Relaxed structures from a DFT study of the aqueous equilibrium [ZrF2(OH)2(H2O)2] ⇌ [ZrF2(OH)3(H2O)]⁻ + H⁺

They can include metastable forms and fragments. Learned potentials proposed many of the starting structures.

A dissolved species (2 F, 6 H, 4 O and 1 Zr atoms, singlet), relaxed in B3LYP-D4 in a continuum of water:
13
pbc="F F F"
Zr 0.188 -0.919 -0.366
F 0.226 -2.714 0.487
F 0.656 -1.586 -2.18
O 2.013 -0.284 0.193
O -0.354 -0.012 1.702
O -1.803 -0.75 -0.609
O 0.099 1.242 -1.202
H -2.425 -0.04 -0.401
H -1.236 0.357 1.87
H 2.324 0.546 0.577
H 0.774 1.9 -0.971
H 0.28 0.543 2.184
H -0.743 1.716 -1.285

A dissolved species (2 F, 8 H, 5 O and 1 Zr atoms, singlet), relaxed in B3LYP-D4 in a continuum of water:
16
pbc="F F F"
Zr -0.085 0.484 0.38
F -1.852 0.836 -0.528
F -0.833 0.8 2.22
O -1.252 -1.588 0.975
O 1.521 -0.6 0.945
O 0.957 1.231 -1.603
O 0.628 2.381 0.652
O -0.058 -1.176 -1.386
H 1.546 0.631 -2.087
H 1.759 -1.509 0.722
H 0.397 2.793 1.496
H -0.502 -0.922 -2.211
H -2.209 -1.483 1.101
H -0.927 -1.977 1.803
H 1.466 2.04 -1.429
H -0.556 -1.941 -1.05

A dissolved species (2 F, 4 H, 3 O and 1 Zr atoms, singlet), relaxed in B3LYP-D4 in a continuum of water:
10
pbc="F F F"
Zr 0.376 -0.663 -0.204
F 1.287 -2.428 -0.215
F 1.288 -0.115 -1.877
O -0.164 1.586 -0.336
O -1.491 -1.242 -0.481
O 0.773 -0.212 1.678
H 1.296 0.508 2.059
H -2.163 -1.359 0.208
H -0.47 1.952 -1.183
H -0.732 1.972 0.351

A dissolved species (2 F, 6 H, 4 O and 1 Zr atoms, singlet), relaxed in B3LYP-D4 in a continuum of water:
13
pbc="F F F"
Zr 0.088 -0.597 0.337
F 0.035 -1.111 -1.604
F 0.019 0.8 1.778
O -1.663 0.761 -0.442
O 1.738 -1.553 0.881
O -1.249 -1.872 1.063
O 1.39 1.103 -0.624
H -2.216 -1.88 1.089
H 2.685 -1.391 0.778
H 1.369 1.232 -1.587
H -1.775 0.886 -1.399
H 1.387 1.991 -0.233
H -1.807 1.632 -0.038

A dissolved species with 12 outer waters (2 F, 30 H, 16 O and 1 Zr atoms, singlet), relaxed in B3LYP-D4 in a continuum of water:
49
pbc="F F F"
Zr -0.434 -0.802 1.229
F -0.981 -1.716 -0.495
F 0.08 0.572 2.628
O -2.054 0.698 0.712
O 1.294 -1.867 1.425
O -1.684 -1.868 2.325
O 0.73 0.568 -0.249
H -2.633 -2.022 2.107
H 2.147 -1.396 1.35
H 0.458 0.503 -1.205
H -2.324 0.753 -0.244
H 0.777 1.54 -0.03
H -1.917 1.643 1.009
O -4.315 -2.176 1.447
H -4.145 -1.998 0.489
H -4.849 -1.426 1.75
O 2.449 1.945 2.571
H 1.617 1.457 2.751
H 2.943 1.329 1.989
O 1.467 -4.201 2.83
H 1.407 -3.356 2.319
H 1.557 -4.886 2.152
O 3.306 0.014 0.703
H 4.07 -0.055 0.111
H 2.536 0.221 0.131
O 0.697 -2.276 -3.178
H 1.383 -2.379 -3.854
H 1.089 -2.655 -2.35
O -3.579 -1.836 -1.196
H -2.626 -1.952 -0.988
H -3.596 -0.914 -1.521
O 1.698 -3.386 -0.871
H 2.653 -3.547 -0.879
H 1.536 -2.854 -0.053
O -0.109 0.266 -2.783
H 0.295 0.83 -3.46
H 0.188 -0.663 -2.985
O -2.679 0.77 -1.913
H -3.001 1.608 -2.276
H -1.798 0.612 -2.332
O -1.574 3.213 1.472
H -0.651 3.306 1.125
H -2.099 3.869 0.99
O 0.976 3.111 0.549
H 1.43 3.76 -0.04
H 1.604 2.887 1.277
O 2.199 4.932 -1.116
H 2.888 4.523 -1.664
H 1.57 5.302 -1.756

A dissolved species with 12 outer waters (2 F, 30 H, 16 O and 1 Zr atoms, singlet), relaxed in B3LYP-D4 in a continuum of water:
49
pbc="F F F"
Zr -0.534 -0.929 0.023
F -1.128 -2 -1.559
F 0.001 0.563 1.294
O -2.229 0.494 -0.587
O 1.161 -1.982 0.316
O -1.758 -1.767 1.389
O 0.585 0.393 -1.463
H -2.484 -1.252 1.814
H 1.907 -1.548 0.788
H 0.338 0.343 -2.424
H -2.47 0.453 -1.554
H 0.715 1.349 -1.232
H -2.099 1.457 -0.383
O 2.222 -2.984 -1.966
H 3.112 -2.604 -2.017
H 1.834 -2.611 -1.128
O 0.965 2.919 -0.6
H 1.649 2.728 0.098
H 1.374 3.553 -1.207
O 2.782 2.268 1.301
H 2.904 1.296 1.435
H 3.672 2.615 1.14
O 1.62 -0.831 4.026
H 2.127 -1.172 4.778
H 0.916 -1.511 3.857
O -3.643 -0.123 2.624
H -3.086 0.695 2.609
H -4.378 0.064 2.02
O -0.303 -2.684 3.481
H -0.861 -2.364 2.72
H -0.924 -2.81 4.214
O -2.764 0.314 -3.211
H -1.861 0.239 -3.602
H -3.145 1.116 -3.598
O 0.819 -2.449 -4.248
H 1.442 -2.589 -4.976
H 1.338 -2.633 -3.422
O 3.027 -0.46 1.75
H 3.937 -0.773 1.865
H 2.579 -0.61 2.626
O -0.15 0.046 -4.026
H 0.232 0.616 -4.709
H 0.214 -0.869 -4.188
O -1.72 3.095 -0.006
H -0.755 3.153 -0.207
H -2.147 3.785 -0.537
O -1.877 1.991 2.59
H -1.122 1.445 2.28
H -2.034 2.563 1.812

A dissolved species with 12 outer waters (2 F, 32 H, 17 O and 1 Zr atoms, singlet), relaxed in B3LYP-D4 in a continuum of water:
52
pbc="F F F"
Zr -0.662 -0.335 -1.108
F -1.568 -1.097 -2.728
F -1.757 1.271 -1.701
O 0.789 -1.041 0.595
O 1.071 0.352 -1.918
O -2.052 -1.086 0.245
O -0.389 1.464 0.533
O 0.186 -2.494 -1.467
H 1.623 -0.532 0.765
H 0.354 -1.209 1.468
H 1.806 -0.241 -2.179
H -1.782 -1.411 1.125
H 0.323 1.304 1.173
H -1.223 1.475 1.064
H 0.588 -2.794 -0.636
H -0.477 -3.193 -1.743
O -0.328 4.077 -0.435
H 0.04 4.668 0.238
H -0.342 3.188 -0.013
O -3.651 -2.97 -0.811
H -3.096 -2.26 -0.381
H -4.077 -3.441 -0.079
O 1.772 2.952 -2.003
H 1.484 1.999 -2.011
H 1.039 3.431 -1.562
O -1.634 0.771 3.923
H -2.126 1.075 3.125
H -0.932 1.427 4.051
O 2.788 -1.804 -2.612
H 1.961 -2.248 -2.344
H 3.365 -1.839 -1.812
O -0.745 -1.525 2.759
H -0.598 -2.232 3.403
H -1.015 -0.723 3.276
O 4.413 -1.704 -0.379
H 4.401 -2.508 0.163
H 3.984 -1.014 0.181
O -1.669 -4.28 -2.129
H -2.443 -3.902 -1.634
H -1.513 -5.152 -1.737
O 3.102 0.257 1.058
H 3.264 1.168 0.685
H 3.331 0.312 1.998
O 3.588 2.68 -0.01
H 2.933 2.835 -0.745
H 3.435 3.401 0.62
O -3.239 3.126 -0.463
H -2.76 2.467 -1.015
H -2.547 3.783 -0.272
O -2.952 1.223 1.548
H -2.859 0.397 1.017
H -3.209 1.932 0.914

A dissolved species with 12 outer waters (2 F, 32 H, 17 O and 1 Zr atoms, singlet), relaxed in B3LYP-D4 in a continuum of water:
52
pbc="F F F"
Zr 0.852 0.147 -1.124
F 0.833 -0.807 -2.92
F -0.662 1.105 -2.089
O 1.945 0.135 1.019
O 2.701 0.914 -1.689
O -0.673 -0.57 0.087
O 0.703 2.321 -0.235
O 1.768 -1.901 -0.765
H 2.505 0.934 1.135
H 1.315 0.19 1.777
H 3.229 0.404 -2.322
H -0.536 -1.157 0.852
H 1.457 2.581 0.348
H -0.105 2.355 0.334
H 1.721 -2.298 0.149
H 1.562 -2.649 -1.385
O -3.371 -2.147 2.19
H -3.452 -1.643 1.337
H -3.888 -1.639 2.833
O 0.198 0.53 3.153
H -0.466 1.123 2.732
H 0.506 0.982 3.952
O 4.198 3.047 -1.146
H 3.662 2.239 -1.401
H 5.124 2.775 -1.227
O -0.78 -2.786 -3.718
H -0.761 -2.873 -4.683
H -0.263 -1.972 -3.521
O -3.974 1.919 0.204
H -4.821 2.351 0.387
H -3.644 2.298 -0.651
O -0.67 -2.058 2.725
H -0.452 -1.148 3.024
H -1.646 -2.082 2.572
O -2.798 2.713 -2.109
H -2.467 3.624 -2.096
H -1.99 2.149 -2.105
O -1.452 1.723 1.342
H -1.284 0.856 0.89
H -2.388 1.929 1.128
O 1.165 -4.081 -2.264
H 0.456 -3.761 -2.872
H 1.887 -4.365 -2.844
O 2.986 2.689 1.216
H 3.58 2.954 0.467
H 3.149 3.301 1.948
O -3.37 -0.814 -0.195
H -3.693 0.101 -0.052
H -2.383 -0.725 -0.195
O 1.533 -3.155 1.584
H 2.243 -2.961 2.214
H 0.71 -2.798 2.005

A dissolved species (2 F, 5 H, 4 O and 1 Zr atoms, charge -1, singlet), relaxed in B3LYP-D4 in a continuum of water:
12
pbc="F F F"
Zr 0.268 -0.085 -0.511
F 1.686 -1.561 -0.666
F -1.082 -1.551 -0.958
O 1.451 1.081 0.672
O -0.208 -1.059 1.628
O -1.341 1.185 -0.274
O 0.806 0.599 -2.346
H -2.245 0.961 -0.532
H -0.16 -0.478 2.404
H 1.523 1.106 1.635
H 0.35 1.344 -2.764
H -1.047 -1.541 1.711

A dissolved species (2 F, 3 H, 3 O and 1 Zr atoms, charge -1, singlet), relaxed in B3LYP-D4 in a continuum of water:
9
pbc="F F F"
Zr 0.063 -0.061 0.008
F 1.546 -1.436 0.09
F -1.427 1.309 -0.08
O -1.129 -1.46 -0.856
O 1.261 1.113 -1.138
O 0.076 0.163 2.026
H -2.025 -1.247 -1.153
H 0.955 1.962 -1.486
H 0.68 -0.344 2.588

A dissolved species (2 F, 7 H, 5 O and 1 Zr atoms, charge -1, singlet), relaxed in B3LYP-D4 in a continuum of water:
15
pbc="F F F"
Zr -0.468 0.131 0.335
F -1.924 0.999 1.482
F -1.54 -1.488 -0.302
O -0.091 -0.712 2.227
O -1.441 1.381 -1.063
O 1.101 1.45 0.566
O 0.5 -0.117 -1.897
O 1.308 -1.557 0.212
H 1.394 2.032 -0.148
H -0.132 0.376 -2.448
H -0.68 -0.426 2.939
H 1.435 -1.765 1.154
H -2.148 1.932 -0.7
H 0.521 -1.018 -2.259
H 2.164 -1.219 -0.098

A dissolved species (2 F, 5 H, 4 O and 1 Zr atoms, charge -1, singlet), relaxed in B3LYP-D4 in a continuum of water:
12
pbc="F F F"
Zr -0.104 -0.283 -0.475
F -1.859 -1.196 0.016
F 1.683 0.708 -0.572
O -1.073 1.407 -1.105
O 0.069 -1.193 -2.274
O 0.831 -1.613 0.797
O -0.382 0.869 1.618
H -1.119 2.302 -0.746
H 0.464 -2.064 -2.416
H 1.67 -1.43 1.242
H -0.437 1.837 1.594
H 0.256 0.656 2.319

A dissolved species (2 F, 5 H, 4 O and 1 Zr atoms, charge -1, singlet), relaxed in B3LYP-D4 in a continuum of water:
12
pbc="F F F"
Zr 0.213 -0.187 0.512
F 2.106 0.018 -0.226
F 0.782 1.204 1.908
O 0.446 -1.663 1.888
O -1.769 0.23 0.756
O 0.021 1.703 -0.956
O -0.169 -1.43 -1.09
H 0.509 -1.753 -1.697
H -0.829 1.827 -1.408
H 0.32 -2.595 1.663
H -2.327 0.874 0.3
H 0.698 1.773 -1.65

A dissolved species (2 F, 3 H, 3 O and 1 Zr atoms, charge -1, singlet), relaxed in B3LYP-D4 in a continuum of water:
9
pbc="F F F"
Zr -0.253 -0.05 0.011
F -2.239 -0.433 0.074
F 1.734 0.341 -0.043
O -0.235 -0.586 -1.946
O -0.632 1.875 0.536
O 0.045 -1.457 1.446
H 0.57 -0.551 -2.483
H 0.081 2.524 0.626
H 0.93 -1.663 1.78

A dissolved species (2 F, 5 H, 4 O and 1 Zr atoms, charge -1, singlet), relaxed in B3LYP-D4 in a continuum of water:
12
pbc="F F F"
Zr 0.213 0.127 -0.5
F 1.637 0.272 0.963
F -1.457 0 -1.663
O 0.6 -1.876 -0.693
O -0.58 1.879 0.253
O -1.182 -0.761 1.24
O 1.413 0.781 -1.991
H -0.323 2.249 1.108
H 0.518 -2.609 -0.07
H -1.421 -0.165 1.968
H 1.508 1.703 -2.269
H -0.925 -1.6 1.654

A dissolved species (2 F, 5 H, 4 O and 1 Zr atoms, charge -1, singlet), relaxed in B3LYP-D4 in a continuum of water:
12
pbc="F F F"
Zr 0.64 0.09 0.389
F 2.166 0.548 1.61
F 1.946 -0.199 -1.173
O -0.811 0.541 1.776
O 0.234 1.915 -0.508
O -1.019 -0.574 -1.164
O 0.562 -1.916 0.764
H -1.279 1.385 1.841
H 0.532 2.095 -1.41
H -1.631 0.12 -1.459
H -1.572 -1.336 -0.927
H 0.232 -2.67 0.26

A dissolved species (2 F, 5 H, 4 O and 1 Zr atoms, charge -1, singlet), relaxed in B3LYP-D4 in a continuum of water:
12
pbc="F F F"
Zr 0.515 0.125 0.023
F 1.641 -1.515 -0.486
F 0.467 0.539 -1.976
O 2.211 1.07 0.616
O -0.101 -0.701 1.784
O -0.74 1.744 0.273
O -1.362 -1.151 -0.751
H -1.407 -1.357 -1.699
H 2.193 1.983 0.935
H -0.92 2.389 -0.424
H -0.932 -1.147 1.993
H -1.566 -1.98 -0.289

A dissolved species (2 F, 5 H, 4 O and 1 Zr atoms, charge -1, singlet), relaxed in B3LYP-D4 in a continuum of water:
12
pbc="F F F"
Zr 0.552 0.052 0.002
F -0.048 -1.863 -0.397
F 0.756 2.013 0.519
O -1.789 0.573 -0.135
O 0.004 -0.304 1.962
O 2.534 -0.355 0.033
O 0.401 0.509 -1.99
H -0.523 -1.066 2.239
H -0.33 0.421 -2.615
H 3.037 -0.575 0.829
H -2.231 0.419 -0.985
H -2.364 0.177 0.539

A dissolved species with 12 outer waters (2 F, 29 H, 16 O and 1 Zr atoms, charge -1, singlet), relaxed in B3LYP-D4 in a continuum of water:
48
pbc="F F F"
Zr -0.32 -0.503 -0.937
F -2.196 -1.176 -0.576
F 1.506 0.446 -1.279
O -1.188 1.302 -1.548
O -0.179 -1.511 -2.643
O 0.686 -1.902 0.252
O -0.273 0.535 1.156
H -0.628 2.075 -1.713
H 0.594 -2.016 -2.983
H 1.294 -1.58 0.939
H -0.522 1.483 1.31
H 0.563 0.361 1.666
O 1.803 -4.077 -0.861
H 1.404 -3.276 -0.419
H 2.612 -4.264 -0.363
O -3.02 0.977 -3.538
H -2.353 1.108 -2.817
H -3.805 1.453 -3.23
O -1.101 -3.217 1.866
H -0.57 -3.782 2.447
H -0.443 -2.778 1.265
O 2.983 1.832 0.524
H 2.438 2.639 0.683
H 2.503 1.365 -0.194
O -4.007 -0.122 1.143
H -3.501 -0.562 0.427
H -3.449 -0.321 1.928
O 2.107 -0.091 2.217
H 2.293 0.065 3.155
H 2.563 0.639 1.719
O 3.513 -0.548 -2.782
H 2.814 -0.159 -2.211
H 4.281 -0.652 -2.2
O -1.115 3.065 1.595
H -1.954 2.906 1.076
H -1.388 3.208 2.514
O -1.998 -0.812 2.982
H -1.764 -1.727 2.701
H -1.402 -0.267 2.426
O -3.156 2.321 0.037
H -3.529 1.53 0.491
H -2.491 1.938 -0.594
O 2.148 -2.915 -3.352
H 2.115 -3.391 -2.488
H 2.719 -2.132 -3.179
O 1.346 4.055 0.815
H 1.616 4.71 1.476
H 0.447 3.764 1.094

A dissolved species with 12 outer waters (2 F, 29 H, 16 O and 1 Zr atoms, charge -1, singlet), relaxed in B3LYP-D4 in a continuum of water:
48
pbc="F F F"
Zr 0.415 -1.046 -0.095
F -1.504 -1.717 -0.064
F 2.365 -0.478 0.121
O -0.156 0.653 -1.24
O 0.856 -2.095 -1.78
O 0.743 -2.461 1.394
O 0.037 0.491 1.56
H -0.414 0.382 -2.141
H 1.656 -1.934 -2.335
H 1.628 -2.561 1.772
H 0.425 1.41 1.418
H 0.244 0.228 2.503
O -0.839 -0.924 -3.653
H -0.302 -0.763 -4.443
H -0.255 -1.449 -3.055
O -3.209 -1.719 2.057
H -3.177 -0.745 2.179
H -2.689 -1.838 1.234
O -2.27 2.215 -0.553
H -1.489 1.649 -0.802
H -2.591 1.816 0.282
O 1.062 2.899 1.152
H 0.284 3.502 1.063
H 1.41 2.844 0.233
O -1.163 4.43 0.584
H -1.741 4.672 1.324
H -1.617 3.664 0.141
O -0.942 -2.565 3.497
H -0.335 -2.615 2.709
H -1.803 -2.293 3.103
O 0.392 -0.283 4.089
H -0.155 -1.11 4.014
H -0.097 0.296 4.693
O 1.682 2.528 -1.549
H 0.956 1.834 -1.496
H 1.344 3.224 -2.131
O -0.196 -4.573 -2.143
H -0.919 -4.448 -2.775
H 0.187 -3.667 -2.02
O 3.037 -1.485 -3.379
H 2.715 -1.226 -4.256
H 3.311 -0.638 -2.944
O 3.743 0.696 -1.867
H 3.391 0.234 -1.075
H 3.114 1.447 -1.95
O -2.672 1.021 1.991
H -1.705 0.854 1.899
H -2.757 1.64 2.732

A dissolved species with 12 outer waters (2 F, 31 H, 17 O and 1 Zr atoms, charge -1, singlet), relaxed in B3LYP-D4 in a continuum of water:
51
pbc="F F F"
Zr -0.078 1.182 -0.263
F -1.563 -0.047 -0.996
F 1.816 2.046 -0.341
O -1.165 2.867 -0.41
O 0.429 0.933 -2.265
O 0.765 -0.557 0.644
O 0.49 2.116 1.904
H -1.925 3.22 0.093
H 1.293 1.261 -2.572
H 1.354 -0.37 1.402
H 1.255 1.622 2.287
H -0.288 1.837 2.42
O -1.727 0.758 1.616
H -1.675 -0.202 1.822
H -2.682 0.936 1.454
O 0.564 -1.659 -2.97
H 1.263 -1.926 -2.335
H 0.437 -0.692 -2.752
O -2.92 -3.201 -0.002
H -2.284 -2.818 0.644
H -2.416 -3.243 -0.849
O -1.165 -1.957 1.761
H -0.361 -1.536 1.324
H -0.837 -2.397 2.559
O 3.871 0.497 -0.946
H 3.475 -0.405 -0.961
H 3.117 1.082 -0.682
O -4.085 -0.774 -0.774
H -3.177 -0.431 -0.952
H -3.885 -1.677 -0.435
O 2.475 0.431 2.728
H 3.402 0.481 2.378
H 2.551 0.172 3.658
O -4.433 1.105 1.115
H -4.433 0.37 0.442
H -5.006 0.812 1.839
O 4.942 0.576 1.58
H 5.476 -0.217 1.738
H 4.658 0.512 0.632
O -3.521 3.728 0.908
H -3.92 2.834 0.995
H -3.355 4.014 1.819
O 2.441 -1.886 -0.905
H 1.779 -1.448 -0.286
H 2.751 -2.68 -0.446
O -1.606 -3.225 -2.454
H -0.819 -2.637 -2.618
H -1.327 -4.102 -2.755
O 3.105 1.366 -3.508
H 3.52 1.054 -2.672
H 3.424 2.275 -3.614

A dissolved species with 12 outer waters (2 F, 31 H, 17 O and 1 Zr atoms, charge -1, singlet), relaxed in B3LYP-D4 in a continuum of water:
51
pbc="F F F"
Zr 0.299 -0.609 -0.345
F -1.209 -2.006 -0.299
F 1.832 0.453 -1.274
O -1.001 0.965 -0.727
O 0.453 -1.542 -2.203
O 1.643 -1.777 0.705
O 1.177 1.063 1.242
H -0.807 1.862 -0.38
H 1.207 -1.202 -2.706
H 2.288 -1.407 1.327
H 2.12 0.864 1.488
H 0.646 0.834 2.025
O -0.767 -0.548 1.913
H -0.585 -1.383 2.371
H -1.756 -0.455 1.912
O 2.876 -3.716 -0.641
H 3.059 -4.429 -0.012
H 2.396 -3.014 -0.112
O 4.436 0.184 -0.78
H 3.493 0.28 -1.049
H 4.688 -0.732 -1.05
O -0.097 3.41 0.376
H 0.493 2.752 0.796
H -0.756 3.654 1.07
O 3.681 0.241 1.805
H 4.27 0.783 2.351
H 4.089 0.222 0.896
O -1.614 -1.164 -3.925
H -0.849 -1.371 -3.323
H -1.677 -0.184 -3.853
O -3.363 -1.956 -1.922
H -2.864 -1.696 -2.734
H -2.638 -2.093 -1.273
O -2.059 4.087 2.198
H -2.31 3.302 2.748
H -1.798 4.768 2.835
O -3.438 -0.114 1.906
H -3.633 0.102 0.948
H -4.032 -0.839 2.153
O -3.667 0.529 -0.668
H -3.715 -0.324 -1.159
H -2.697 0.75 -0.706
O 5.091 -2.406 -1.526
H 4.323 -2.937 -1.189
H 5.858 -2.729 -1.03
O -1.532 1.571 -3.328
H -1.326 1.365 -2.377
H -2.397 2.006 -3.303
O -2.777 1.887 3.667
H -3.059 1.172 3.048
H -1.994 1.529 4.113
